Relaxed structures: Ba(110) on Nb2C(01−12) (anti-CdI2 structure)

The metal film is strained to fit the substrate, and the learned potential PET-MAD placed it. DFT then relaxed the substrate's upper half and the film's two nearest planes, with the rest of the film rigid.

The interface (24 Ba, 25 C and 50 Nb atoms), relaxed in r2SCAN+rVV10:
99
Lattice="0 7.3519 0 -15.6347 0 0 0 0 31.8951" pbc="T T F"
Nb -14.07 5.429 5.5
Nb -10.943 5.429 5.5
Nb -7.816 5.429 5.5
Nb -4.689 5.429 5.5
Nb -1.562 5.429 5.5
C -15.633 3.944 5.636
C -12.506 3.944 5.636
C -9.379 3.944 5.636
C -6.252 3.944 5.636
C -3.125 3.944 5.636
Nb -14.069 2.507 6.082
Nb -10.942 2.507 6.082
Nb -7.815 2.507 6.082
Nb -4.688 2.507 6.082
Nb -1.561 2.507 6.082
Nb -12.507 0.142 7.195
Nb -9.38 0.142 7.195
Nb -6.253 0.142 7.195
Nb -3.126 0.142 7.195
Nb 0 0.142 7.195
C -14.071 5.982 7.532
C -10.944 5.982 7.532
C -7.817 5.982 7.532
C -4.69 5.982 7.532
C -1.563 5.982 7.532
Nb -12.507 4.488 7.851
Nb -9.381 4.488 7.851
Nb -6.254 4.488 7.851
Nb -3.127 4.488 7.851
Nb 0 4.488 7.851
Nb -14.071 2.136 9.018
Nb -10.944 2.136 9.018
Nb -7.817 2.136 9.018
Nb -4.69 2.136 9.018
Nb -1.563 2.136 9.018
C -12.508 0.628 9.327
C -9.381 0.628 9.327
C -6.254 0.628 9.327
C -3.127 0.628 9.327
C 0 0.628 9.327
Nb -14.071 6.479 9.646
Nb -10.946 6.476 9.648
Nb -7.816 6.476 9.647
Nb -4.691 6.48 9.646
Nb -1.564 6.476 9.643
Nb -12.507 4.13 10.822
Nb -9.381 4.127 10.777
Nb -6.257 4.128 10.816
Nb -3.124 4.125 10.796
Nb -0.004 4.125 10.789
C -14.072 2.635 11.134
C -10.943 2.635 11.116
C -7.821 2.633 11.107
C -4.691 2.635 11.141
C -1.564 2.629 11.098
Nb -15.629 1.126 11.465
Nb -12.51 1.129 11.474
Nb -9.383 1.125 11.462
Nb -6.251 1.128 11.474
Nb -3.134 1.126 11.467
Nb -14.079 6.109 12.549
Nb -7.82 6.14 12.55
Nb -4.687 6.104 12.544
Nb -1.565 6.145 12.52
Nb -10.943 6.135 12.559
C -12.505 4.69 13.04
C -9.378 4.691 13.021
C -6.259 4.688 13.03
C -3.104 4.685 13.011
C -0.029 4.687 13.013
Nb -1.563 3.144 13.134
Nb -7.826 3.177 13.148
Nb -14.091 3.243 13.195
Nb -10.935 3.196 13.161
Nb -4.677 3.251 13.209
Ba -9.51 0.784 15.242
Ba -4.443 0.849 15.222
Ba -14.552 0.859 15.221
Ba -1.678 4.92 15.676
Ba -6.966 4.814 15.805
Ba -12.13 4.822 15.858
Ba -6.907 1.254 19.14
Ba -1.704 1.272 19.084
Ba -12.14 1.26 19.153
Ba -14.774 4.985 19.33
Ba -4.294 4.98 19.285
Ba -9.513 4.972 19.4
Ba -14.74 1.336 22.767
Ba -9.529 1.336 22.767
Ba -4.317 1.336 22.767
Ba -12.134 5.012 22.767
Ba -6.923 5.012 22.767
Ba -1.711 5.012 22.767
Ba -12.134 1.336 26.309
Ba -6.923 1.336 26.309
Ba -1.711 1.336 26.309
Ba -14.74 5.012 26.309
Ba -9.529 5.012 26.309
Ba -4.317 5.012 26.309

The strained film alone (24 Ba atoms), relaxed in r2SCAN+rVV10:
24
Lattice="0 7.3519 0 -15.6347 0 0 0 0 31.8951" pbc="T T F"
Ba -14.739 1.167 15.836
Ba -9.527 1.172 15.794
Ba -4.313 1.178 15.812
Ba -12.126 4.878 15.829
Ba -6.927 4.887 15.825
Ba -1.718 4.863 15.813
Ba -1.711 1.246 19.247
Ba -14.744 4.919 19.247
Ba -4.315 4.92 19.25
Ba -12.134 1.247 19.257
Ba -6.919 1.247 19.253
Ba -9.526 4.917 19.264
Ba -14.74 1.336 22.767
Ba -9.529 1.336 22.767
Ba -4.317 1.336 22.767
Ba -12.134 5.012 22.767
Ba -6.923 5.012 22.767
Ba -1.711 5.012 22.767
Ba -12.134 1.336 26.309
Ba -6.923 1.336 26.309
Ba -1.711 1.336 26.309
Ba -14.74 5.012 26.309
Ba -9.529 5.012 26.309
Ba -4.317 5.012 26.309

The substrate's slab alone (25 C and 50 Nb atoms), relaxed in r2SCAN+rVV10:
75
Lattice="0 7.3519 0 -15.6347 0 0 0 0 31.8951" pbc="T T F"
Nb -14.07 5.429 5.5
Nb -10.943 5.429 5.5
Nb -7.816 5.429 5.5
Nb -4.689 5.429 5.5
Nb -1.562 5.429 5.5
C -15.633 3.944 5.636
C -12.506 3.944 5.636
C -9.379 3.944 5.636
C -6.252 3.944 5.636
C -3.125 3.944 5.636
Nb -14.069 2.507 6.082
Nb -10.942 2.507 6.082
Nb -7.815 2.507 6.082
Nb -4.688 2.507 6.082
Nb -1.561 2.507 6.082
Nb -12.507 0.142 7.195
Nb -9.38 0.142 7.195
Nb -6.253 0.142 7.195
Nb -3.126 0.142 7.195
Nb 0 0.142 7.195
C -14.071 5.982 7.532
C -10.944 5.982 7.532
C -7.817 5.982 7.532
C -4.69 5.982 7.532
C -1.563 5.982 7.532
Nb -12.507 4.488 7.851
Nb -9.381 4.488 7.851
Nb -6.254 4.488 7.851
Nb -3.127 4.488 7.851
Nb 0 4.488 7.851
Nb -14.071 2.136 9.018
Nb -10.944 2.136 9.018
Nb -7.817 2.136 9.018
Nb -4.69 2.136 9.018
Nb -1.563 2.136 9.018
C -12.508 0.628 9.327
C -9.381 0.628 9.327
C -6.254 0.628 9.327
C -3.127 0.628 9.327
C 0 0.628 9.327
Nb -14.071 6.476 9.643
Nb -10.944 6.476 9.643
Nb -7.817 6.476 9.643
Nb -4.69 6.476 9.643
Nb -1.563 6.476 9.643
Nb -12.508 4.121 10.803
Nb -9.381 4.121 10.803
Nb -6.254 4.121 10.803
Nb -3.127 4.121 10.803
Nb 0 4.121 10.803
C -14.071 2.627 11.12
C -10.944 2.627 11.12
C -7.817 2.627 11.12
C -4.69 2.627 11.12
C -1.563 2.627 11.12
Nb -12.508 1.115 11.462
Nb -9.381 1.115 11.462
Nb -6.254 1.115 11.462
Nb -3.127 1.115 11.462
Nb 0 1.115 11.462
Nb -14.071 6.101 12.572
Nb -10.944 6.101 12.572
Nb -7.817 6.101 12.572
Nb -4.69 6.101 12.572
Nb -1.563 6.101 12.572
C -12.508 4.661 13.018
C -9.381 4.661 13.018
C -6.254 4.661 13.018
C -3.127 4.661 13.018
C 0 4.661 13.018
Nb -14.071 3.178 13.153
Nb -10.944 3.178 13.153
Nb -7.817 3.178 13.153
Nb -4.69 3.178 13.153
Nb -1.563 3.178 13.153

The strained film alone (24 Ba atoms), relaxed in r2SCAN+rVV10:
24
Lattice="0 7.3519 0 -15.6347 0 0 0 0 31.8951" pbc="T T F"
Ba -14.616 0.322 15.45
Ba -9.405 0.322 15.45
Ba -4.193 0.322 15.45
Ba -12.01 3.998 15.45
Ba -6.799 3.998 15.45
Ba -1.587 3.998 15.45
Ba -12.018 0.324 18.864
Ba -6.807 0.324 18.864
Ba -1.595 0.324 18.864
Ba -14.624 4 18.864
Ba -9.413 4 18.864
Ba -4.201 4 18.864
Ba -14.619 0.321 22.388
Ba -9.408 0.321 22.388
Ba -4.196 0.321 22.388
Ba -12.014 3.997 22.388
Ba -6.802 3.997 22.388
Ba -1.591 3.997 22.388
Ba -12.014 0.321 25.93
Ba -6.802 0.321 25.93
Ba -1.591 0.321 25.93
Ba -14.619 3.997 25.93
Ba -9.408 3.997 25.93
Ba -4.196 3.997 25.93
